Relaxed structures: amorphous La81Al19 oxynitride with 10% N

A learned potential made each cell by melting and quenching, and DFT then relaxed it at 0 K.

A cell of the glass, with its volume free (Al8La34N6O54), relaxed in r2SCAN+rVV10:
102
Lattice="11.8635 0 0 0 11.8635 0 0 0 11.8635" pbc="T T T"
O 8.968 9.402 0.25
La 1.971 9.813 0.227
O 0.154 3.191 0.29
La 9.711 4.034 0.268
La 10.598 7.758 0.408
O 8.795 6.165 0.636
O 6.016 7.662 0.766
Al 0.417 1.522 0.89
O 3.481 3.704 0.945
La 6.848 9.949 1.057
O 6.334 3.988 1.272
Al 4.28 7.696 1.277
La 7.231 1.753 1.527
O 0.153 9.336 1.721
O 10.86 1.042 1.835
O 11.816 6.085 1.814
O 1.865 1.537 1.911
La 1.534 4.316 2.021
O 8.359 11.616 1.955
O 4.88 1.176 2.086
La 7.106 5.941 2.232
N 3.442 9.127 2.15
O 4.318 6.236 2.301
N 9.123 3.444 2.92
La 4.738 3.286 3.01
La 1.494 7.718 2.994
Al 10.39 2.114 3.197
O 6.301 10.133 3.301
La 4.183 11.06 3.339
La 11.437 10.878 3.389
Al 1.558 1.707 3.685
N 0.139 2.909 3.734
La 10.498 5.226 3.728
O 8.714 6.652 3.774
O 6.055 4.827 4.187
O 1.495 0.063 4.318
N 1.93 5.588 4.341
La 7.986 11.375 4.299
O 2.875 2.692 4.427
O 10.012 0.936 4.508
O 6.494 1.512 4.529
La 4.365 6.473 4.613
N 0.655 8.909 4.721
O 9.69 9.755 4.812
La 7.758 3.407 5.383
Al 2.448 4.136 5.429
O 4.243 10.774 5.599
La 8.15 7.698 5.703
Al 11.047 9.167 5.787
O 10.594 4.722 6.033
O 5.739 7.555 6.095
La 11.282 2.55 6.225
O 3.875 4.836 6.275
La 2.098 10.221 6.391
La 5.492 0.701 6.529
La 0.664 6.314 6.488
O 7.861 5.422 6.552
O 10.457 7.726 6.643
O 7.31 11.017 6.639
O 1.431 3.753 6.833
O 11.46 10.464 6.961
O 8.857 2.176 7.138
O 5.962 2.913 7.367
O 1.434 8.215 7.588
La 5.86 5.582 7.686
La 9.388 11.837 7.713
O 2.883 0.341 7.857
La 5.882 9.185 7.859
O 7.791 7.76 8.084
La 9.508 5.657 8.32
O 11.534 1.831 8.405
La 3.627 3.018 8.402
O 3.605 9.566 8.421
O 0.109 5.936 8.671
La 11.234 8.709 8.873
O 5.406 11.726 8.854
Al 3.753 11.188 9.021
O 5.161 7.173 9.209
La 0.885 0.268 9.377
La 7.451 2.734 9.422
O 3.073 4.99 9.518
La 2.782 7.376 9.457
O 8.078 0.318 9.58
La 0.538 3.852 9.622
O 7.293 5.126 9.598
O 10.604 10.909 9.584
O 10.056 4.023 9.867
O 2.136 2.151 10.046
O 9.815 7.334 10.071
Al 6.599 11.418 10.116
O 6.668 9.68 10.183
N 5.127 2.903 10.273
La 7.477 7.476 10.479
O 3.086 11.3 10.62
O 0.738 8.539 10.709
La 4.8 4.928 11.317
O 8.619 2.089 11.635
La 9.714 11.664 11.613
O 0.394 0.143 11.677
O 6.213 0.106 11.731
La 3.87 1.503 11.732
O 3.234 7.46 11.745

A cell of the glass, with its volume free (Al8La34N6O54), relaxed in r2SCAN+rVV10:
102
Lattice="11.8052 0 0 0 11.8052 0 0 0 11.8052" pbc="T T T"
Al 5.42 3.651 -0.001
La 0.462 1.082 0.1
La 3.937 6.585 0.145
O 10.251 2.535 0.228
La 9.733 9.031 0.385
O 4.281 2.299 0.497
O 7.014 4.471 0.497
O 1.655 5.437 0.54
O 4.757 8.903 0.553
O 7.785 10.54 0.615
O 10.791 11.226 0.84
O 7.889 7.196 1.053
O 2.046 8.178 1.229
O 4.724 4.766 1.319
O 2.085 11.448 1.327
O 11.463 7.357 1.437
La 4.934 0.136 1.539
Al 1.288 6.475 1.977
O 0.944 2.328 2.12
O 6.824 1.468 2.221
La 10.627 3.625 2.242
La 2.894 3.752 2.225
La 9.057 0.3 2.322
La 0.381 9.807 2.302
La 6.769 5.269 2.662
O 9.73 9.271 2.726
La 7.173 8.859 2.773
O 2.815 6.294 2.944
O 0.347 5.305 3.07
La 3.728 8.655 3.075
O 8.962 4.986 3.245
O 4.207 1.669 3.345
N 5.329 10.419 3.309
O 5.569 7.137 3.475
Al 5.96 2.091 3.641
La 10.262 6.92 3.595
La 1.897 0.758 3.779
O 9.796 2.101 3.797
O 2.042 10.195 3.814
O 7.94 10.938 3.914
O 11.31 11.631 3.913
O 6.046 3.737 4.273
O 2.966 3.771 4.652
O 8.239 7.696 4.681
Al 6.328 11.153 4.657
Al 10.699 1.172 5.021
O 11.622 8.49 5.033
O 6.251 1.09 5.095
La 4.158 5.846 5.1
La 9.737 10.056 5.167
La 0.802 4.371 5.358
O 0.39 2.021 5.483
N 10.558 5.435 5.658
O 3.415 8.143 5.669
La 8.471 4.716 5.817
La 1.716 9.686 5.999
O 2.701 0.31 6.11
La 4.149 2.194 6.103
O 6.473 10.349 6.216
N 9.815 0.37 6.407
La 7.109 7.998 6.787
N 5.543 5.917 7.025
O 2.011 5.52 7.05
La 11.008 7.163 7.103
O 9.403 9.01 7.178
La 7.806 1.134 7.276
La 0.929 1.166 7.82
O 8.156 3.394 7.762
O 8.557 6.348 7.79
O 5.391 1.425 7.945
O 2.793 2.671 7.975
O 1.078 8.15 7.991
O 0.225 10.731 7.96
La 5.012 10.846 8.027
La 3.561 7.535 8.055
O 5.639 8.666 8.545
N 2.991 9.874 8.842
La 9.748 10.502 8.812
La 6.375 4.789 8.885
Al 1.185 9.634 8.932
La 2.01 4.517 9.089
O 7.359 11.023 9.086
O 0.201 3.025 9.162
O 10.92 6.079 9.368
Al 9.21 6.699 9.415
O 9.292 1.091 9.484
La 9.845 3.359 9.776
La 4.045 1.774 9.952
O 2.617 6.786 10.058
N 8.974 8.373 10.116
O 1.94 0.665 10.18
O 4.329 4.295 10.346
O 8.525 5.383 10.357
O 6.37 2.629 10.552
O 0.502 9.46 10.565
O 6.101 6.639 10.69
La 6.542 9.039 10.671
O 5.036 11.47 10.776
La 7.472 0.71 10.878
La 0.506 7.12 10.927
La 2.929 10.167 11.253
Al 7.479 6.011 11.607

A cell of the glass, with its volume free (Al8La34N6O54), relaxed in r2SCAN+rVV10:
102
Lattice="11.8143 0 0 0 11.8143 0 0 0 11.8143" pbc="T T T"
O 7.778 6.052 0.021
O 5.835 0.557 0.355
O 10.719 7.141 0.39
La 1.838 11.114 0.355
Al 4.336 1.464 0.562
O 1.133 2.871 0.588
O 4.48 3.186 0.772
O 11.61 10.002 0.816
La 7.925 1.414 0.929
La 2.722 4.846 0.898
Al 11.185 2.825 0.986
N 10.212 4.369 1.128
O 2.768 9.186 1.25
La 6.294 4.688 1.375
La 7.562 8.175 1.466
O 3.35 0.605 1.73
Al 10.135 6.064 1.674
La 0.815 8.053 1.918
O 7.736 3.151 2.532
O 5.956 6.848 2.45
La 10.553 11.339 2.517
N 10.976 1.921 2.644
O 2.533 6.542 2.606
O 8.758 6.419 2.789
O 0.953 11.285 2.839
O 9.306 9.264 2.869
La 1.626 1.755 3.002
O 11.329 6.169 3.044
O 2.543 3.926 3.098
O 6.222 9.495 3.067
O 7.323 0.403 3.155
La 4.13 8.125 3.192
La 4.934 11.511 3.297
La 9.731 3.938 3.544
O 5.46 4.416 3.76
Al 3.949 3.673 4.121
O 4.301 1.927 4.267
O 0.778 8.286 4.333
La 6.773 2.418 4.53
La 10.248 7.891 4.507
O 3.578 10.039 4.489
La 1.383 5.565 4.558
La 6.741 6.361 4.595
La 7.824 10.373 4.556
O 10.343 10.862 5.04
La 1.372 10.504 5.085
O 8.008 4.556 5.2
O 1.466 1.197 5.28
O 11.32 4.159 5.49
O 4.705 7.316 5.539
O 3.212 4.158 5.647
O 8.116 8.119 5.601
O 5.946 11.177 5.714
O 8.688 1.801 5.934
La 11.086 1.762 5.963
La 3.517 1.977 6.719
O 10.801 8.748 6.821
Al 10.357 10.485 6.818
O 1.368 6.074 6.871
La 4.549 9.298 6.868
N 5.837 2.553 7
N 2.238 10.069 7.318
O 11.626 11.624 7.31
La 7.068 0.528 7.443
La 7.828 3.898 7.422
La 3.865 5.48 7.541
La 11.302 4.975 7.812
La 1.199 8.094 7.937
La 8.569 8.278 7.972
N 8.962 10.714 7.988
O 11.35 2.647 8.216
Al 1.219 11.23 8.331
O 9.135 5.682 8.485
O 6.296 8.868 8.476
O 2.332 0.753 8.601
O 6.056 5.014 8.696
O 3.437 7.521 8.654
N 3.236 3.565 8.783
O 5.24 0.27 8.996
O 8.192 2.136 9.006
La 10.042 0.819 9.459
Al 3.638 0.102 9.645
O 11.506 7.656 9.644
La 5.409 2.943 9.74
La 1.452 2.726 9.913
O 0.352 11.011 9.893
O 11.757 4.884 10.169
La 6.448 6.81 10.151
O 8.279 8.567 10.418
O 3.344 10.392 10.419
La 6.662 10.432 10.448
La 9.174 4.322 10.821
La 10.37 9.436 10.814
O 3.383 1.324 10.896
Al 0.02 6.48 10.91
La 3.537 8.084 11.042
O 8.772 11.311 11.342
O 10.32 2.087 11.408
O 7.182 3.25 11.443
O 4.611 5.944 11.533
O 5.771 8.701 11.62
O 1.569 6.753 11.689

A cell of the glass, with its volume free (Al8La34N6O54), relaxed in r2SCAN+rVV10:
102
Lattice="12.0105 0 0 0 12.0105 0 0 0 12.0105" pbc="T T T"
O 9.772 3.021 0.14
N 8.356 10.634 0.134
O 9.873 8.069 0.502
La 4.645 3.146 0.555
La 0.335 3.518 0.62
La 3.921 10.329 0.553
La 9.698 0.566 0.676
O 1.723 9.137 0.672
O 2.408 2.556 0.854
O 7.048 3.902 0.903
La 6.117 6.011 1.297
O 1.265 5.839 1.377
O 4.122 7.666 1.736
O 11.529 1.528 1.967
La 0.509 10.855 2.102
La 11.42 7.059 2.209
La 8.304 9.422 2.263
O 5.446 10.02 2.433
O 2.817 11.426 2.426
O 8.277 0.982 2.482
La 8.787 3.302 2.469
O 4.385 4.727 2.499
O 10.258 10.901 2.534
O 4.876 1.932 2.62
O 10.192 5.226 2.893
N 6.916 7.55 2.852
Al 5.269 8.325 2.991
La 2.577 1.669 3.122
La 6.218 0.134 3.363
La 2.787 6.216 3.46
O 1.044 9.158 3.515
Al 11.69 1.915 3.692
O 0.846 3.257 3.661
O 10.036 8.118 3.775
O 7.388 4.297 4.141
O 0.582 0.457 4.238
O 0.56 6.481 4.339
La 8.432 6.459 4.304
O 7.79 10.544 4.349
La 5.217 3.542 4.399
La 3.138 9.965 4.497
La 9.656 11.885 4.521
N 4.362 7.994 4.576
N 10.203 2.328 4.714
O 6.73 1.494 5.208
La 11.538 4.588 5.155
O 3.522 5.072 5.376
La 11.865 8.524 5.386
O 5.002 11.118 5.37
O 3.361 2.05 5.479
O 9.448 5.106 6.03
La 6.647 9.536 6.119
O 10.961 10.711 6.112
La 8.262 3.033 6.258
O 7.345 7.27 6.268
La 5.046 6.551 6.45
O 1.792 9.68 6.454
La 1.014 0.026 6.659
La 4.967 0.945 6.828
O 5.823 3.579 6.9
La 2.637 3.757 7.201
O 0.414 4.74 7.462
O 10.885 7.697 7.529
O 8.037 10.209 7.782
La 8.883 6.234 7.902
O 4.948 8.443 7.888
O 1.129 1.994 7.968
O 3.115 11.79 8.029
La 10.301 9.9 8.184
O 4.153 5.333 8.396
O 9.13 3.485 8.457
Al 5.531 4.16 8.569
La 2.988 9.599 8.626
O 6.808 5.461 8.697
O 4.064 2.45 8.763
O 0.201 11.301 8.777
O 6.263 0.623 8.863
La 11.349 3.076 9.058
La 0.121 6.383 9.214
Al 5.337 1.724 9.814
O 9.656 11.947 9.785
La 2.312 1.061 9.946
La 5.579 7.073 9.906
La 7.527 10.998 9.909
O 6.075 3.285 10.094
N 10.001 5.931 10.105
O 1.27 8.306 10.061
O 9.186 8.784 10.118
Al 11.372 11.866 10.216
O 0.694 4.386 10.455
O 0.005 1.401 10.749
O 2.292 10.891 10.742
La 8.267 4.148 10.753
O 4.247 8.761 10.825
Al 9.157 7.225 11.063
O 4.582 1.022 11.222
Al 1.029 9.699 11.155
O 7.51 6.655 11.378
O 4.547 5.7 11.498
N 11.429 10.522 11.509
Al 9.812 9.642 11.597
La 2.682 6.987 11.952

A cell of the glass, with its volume free (Al8La34N6O54), relaxed in r2SCAN+rVV10:
102
Lattice="11.8657 0 0 0 11.8657 0 0 0 11.8657" pbc="T T T"
N 0.788 1.609 0.119
La 11.734 3.841 0.137
O 4.927 6.396 0.094
La 2.988 2.243 0.338
O 11.082 6.151 0.275
La 3.268 10.03 0.309
O 6.421 3.671 0.537
La 0.183 8.325 0.717
O 7.595 0.812 1.123
La 2.864 6.066 1.213
N 8.363 6.813 1.27
O 9.722 3.329 1.379
O 5.537 10.188 1.407
O 3.48 0.314 1.453
O 3.934 3.996 1.732
O 1.303 10.089 1.765
O 10.683 11.534 1.944
La 6.452 5.585 1.985
La 7.634 8.93 1.955
La 1.03 0.421 2.38
La 5.602 0.483 2.528
La 10.081 5.768 2.505
O 0.719 4.645 2.6
O 2.77 7.741 2.752
O 11.662 7.52 2.875
La 9.242 1.116 2.959
Al 3.769 3.586 3.436
N 6.301 7.707 3.38
O 2.335 2.482 3.588
O 7.476 11.171 3.651
O 11.279 2.244 3.795
Al 0.777 3.341 3.801
La 4.38 9.012 3.793
O 5.232 2.713 3.935
O 9.135 8.784 3.868
La 11.6 9.595 4.036
O 7.424 4.845 4.05
O 3.509 5.093 4.269
La 1.44 6.392 4.304
O 4.611 11.368 4.379
O 0.993 11.453 4.635
Al 8.563 10.221 4.661
O 7.871 2.147 4.848
Al 6.645 3.426 4.775
O 9.927 11.276 4.826
O 10.021 5.934 4.97
La 7.745 7.144 5.128
O 0.617 4.148 5.381
La 2.849 0.792 5.542
La 9.974 3.647 5.569
O 3.586 7.971 5.698
O 0.747 8.271 5.755
La 6.661 0.171 5.956
O 7.641 9.738 6.083
O 6.118 3.914 6.399
La 4.427 5.809 6.415
Al 2.178 7.896 6.746
La 11.091 0.09 6.761
N 4.682 0.631 7.023
O 2.693 2.982 6.998
Al 1.463 4.257 6.968
N 1.942 6.057 6.981
O 6.395 6.812 7.006
La 10.82 6.954 7.21
O 8.664 0.412 7.438
O 11.213 2.294 7.377
O 10.656 9.654 7.514
O 1.789 11.765 7.494
N 9.828 4.723 7.613
La 4.825 2.588 7.992
La 7.611 5.054 8.133
O 2.526 8.656 8.278
La 8.515 9.711 8.289
O 8.806 7.407 8.354
La 3.897 10.718 8.518
Al 10.862 3.585 8.569
O 0.722 4.124 8.641
Al 7.796 0.94 8.862
O 6.578 11.447 8.877
O 4.463 5.642 8.976
O 7.092 2.565 9.114
La 1.425 1.502 9.152
La 0.52 9.687 9.204
O 11.514 0.036 9.291
O 11.749 7.311 9.29
La 1.916 6.221 9.527
O 3.748 2.18 10.025
La 5.716 7.519 10.036
O 10.346 3.201 10.21
O 2.413 11.103 10.242
O 7.279 5.643 10.307
O 8.572 0.515 10.382
O 4.887 9.635 10.395
O 7.672 8.937 10.727
La 5.005 4.314 10.829
La 9.268 7.019 10.821
O 10.804 9.588 11.058
La 6.726 10.981 11.198
O 2.258 4.596 11.326
La 10.663 0.053 11.415
La 8.258 2.743 11.55
O 2.161 7.849 11.464

A cell of the glass, with its volume free (Al8La34N6O54), relaxed in r2SCAN+rVV10:
102
Lattice="11.8138 0 0 0 11.8138 0 0 0 11.8138" pbc="T T T"
O 1.952 2.673 0.008
O 4.48 11.542 0.135
Al 9.659 3.6 0.152
O 11.395 3.945 0.219
La 11.057 6.486 0.222
N 1.675 5.979 0.331
La 3.734 7.269 0.405
O 0.188 8.968 0.765
O 9.63 1.962 0.924
N 8.667 4.843 0.988
La 9.745 9.783 1.017
La 2.335 10.801 1.234
La 6.236 4.602 1.442
La 6.137 10.42 1.456
O 6.922 1.057 1.636
La 1.55 4.116 1.786
O 7.743 8.507 1.817
N 3.107 8.83 2.145
O 4.029 3.764 2.167
O 5.483 6.745 2.453
Al 9.422 5.188 2.635
N 10.869 6.36 2.646
O 3.143 0.471 2.722
La 0.898 7.95 2.941
O 9.315 11.336 2.94
O 0.495 11.455 2.893
La 5.07 1.62 2.959
Al 7.023 7.424 3.005
La 8.616 1.844 3.066
O 8.036 6.041 3.441
O 6.576 3.351 3.687
Al 10.865 10.99 3.721
O 6.036 11.257 3.755
O 9.743 3.882 3.9
O 2.358 6.157 3.938
O 1.63 3.069 3.979
O 10.838 9.245 3.995
La 4.163 8.042 4.1
La 3.734 4.446 4.455
O 6.81 8.373 4.496
La 1.837 0.736 4.605
La 9.599 7.354 4.707
La 8.064 10.673 5.036
Al 5.068 11.284 5.222
O 1.842 8.648 5.339
O 3.916 10.043 5.291
O 10.633 11.594 5.348
O 4.408 1.116 5.354
La 11.805 3.917 5.43
O 8.159 1.385 5.605
La 7.738 4.17 5.651
O 4.566 6.247 5.944
O 11.306 6.487 6.132
O 8.236 6.333 6.327
O 0.444 1.927 6.356
O 2.339 4.401 6.423
La 1.757 6.655 6.46
O 6.257 10.875 6.468
O 8.919 9.123 6.625
Al 2.792 9.646 6.607
La 11.52 9.76 6.654
O 1.925 11.185 6.728
La 6.596 7.987 7.038
La 10.006 1.276 7.178
O 9.98 3.767 7.344
La 6.193 1.246 7.461
N 6.312 3.638 7.514
La 4.248 4.709 7.848
O 4.073 8.877 7.788
O 1.584 8.763 7.928
La 9.822 6.711 8.145
La 1.79 1.161 8.25
O 11.166 11.404 8.261
O 8.085 0.529 8.742
O 10.797 8.715 8.666
O 2.805 6.369 8.85
Al 2.896 8.105 8.895
O 4.504 0.608 9.021
O 7.66 6.494 9.029
Al 10.486 3.71 9.075
O 6.844 9.126 9.08
O 0.062 2.592 9.243
O 3.116 3.16 9.164
La 8.94 10.212 9.257
O 11.158 5.327 9.468
La 7.144 4.335 9.7
La 4.91 10.261 9.846
N 9.184 3.16 10.227
La 1.504 4.58 10.197
La 0.453 9.755 10.185
O 1.584 0.038 10.437
O 2.87 8.886 10.442
La 3.995 1.853 11.01
La 7.275 7.646 11.105
O 9.579 8.167 11.082
O 10.502 11.182 11.101
La 7.891 1.157 11.245
O 6.136 2.823 11.229
La 11.685 1.457 11.336
O 5.729 5.81 11.306
O 7.73 10.615 11.509
O 5.412 8.847 11.663
